Relaxed crystal structures

SmRu3B2 (P6/mmm), relaxed in r2SCAN:
{"group": "P6/mmm", "cell": {"a": 5.511, "c": 3.026}, "sites": [["Sm", "1a", 0, 0, 0], ["Ru", "3g", 0.5, 0, 0.5], ["B", "2c", "1/3", "2/3", 0]]}

La2Ru3Ga (R-3m), relaxed in PBEsol:
{"group": "R-3m", "cell": {"a": 5.537, "c": 12.431}, "sites": [["Ga", "3a", 0, 0, 0], ["La", "6c", 0, 0, 0.3728], ["Ru", "9d", 0.5, 0, 0.5]]}

Lu2Ru3Si (R-3m), relaxed in r2SCAN:
{"group": "R-3m", "cell": {"a": 5.408, "c": 11.901}, "sites": [["Si", "3a", 0, 0, 0], ["Lu", "6c", 0, 0, 0.373], ["Ru", "9d", 0.5, 0, 0.5]]}

Th2Ru3Ga (R-3m), relaxed in r2SCAN:
{"group": "R-3m", "cell": {"a": 5.763, "c": 11.775}, "sites": [["Ga", "3a", 0, 0, 0], ["Th", "6c", 0, 0, 0.3635], ["Ru", "9d", 0.5, 0, 0.5]]}

ThRu3Be2 (P6/mmm), relaxed in PBEsol:
{"group": "P6/mmm", "cell": {"a": 5.317, "c": 3.553}, "sites": [["Th", "1a", 0, 0, 0], ["Ru", "3g", 0.5, 0, 0.5], ["Be", "2c", "1/3", "2/3", 0]]}

Pa2Ru3Si (R-3m), relaxed in r2SCAN:
{"group": "R-3m", "cell": {"a": 5.604, "c": 11.291}, "sites": [["Si", "3a", 0, 0, 0], ["Pa", "6c", 0, 0, 0.3719], ["Ru", "9d", 0.5, 0, 0.5]]}

Pa2Ru3Ga (R-3m), relaxed in r2SCAN:
{"group": "R-3m", "cell": {"a": 5.652, "c": 11.383}, "sites": [["Ga", "3a", 0, 0, 0], ["Pa", "6c", 0, 0, 0.3694], ["Ru", "9d", 0.5, 0, 0.5]]}

Pa2Ru3Ge (R-3m), relaxed in r2SCAN:
{"group": "R-3m", "cell": {"a": 5.632, "c": 11.444}, "sites": [["Ge", "3a", 0, 0, 0], ["Pa", "6c", 0, 0, 0.3728], ["Ru", "9d", 0.5, 0, 0.5]]}

Pa2Ru3Si (R-3m), relaxed in PBEsol:
{"group": "R-3m", "cell": {"a": 5.545, "c": 11.279}, "sites": [["Si", "3a", 0, 0, 0], ["Pa", "6c", 0, 0, 0.3727], ["Ru", "9d", 0.5, 0, 0.5]]}
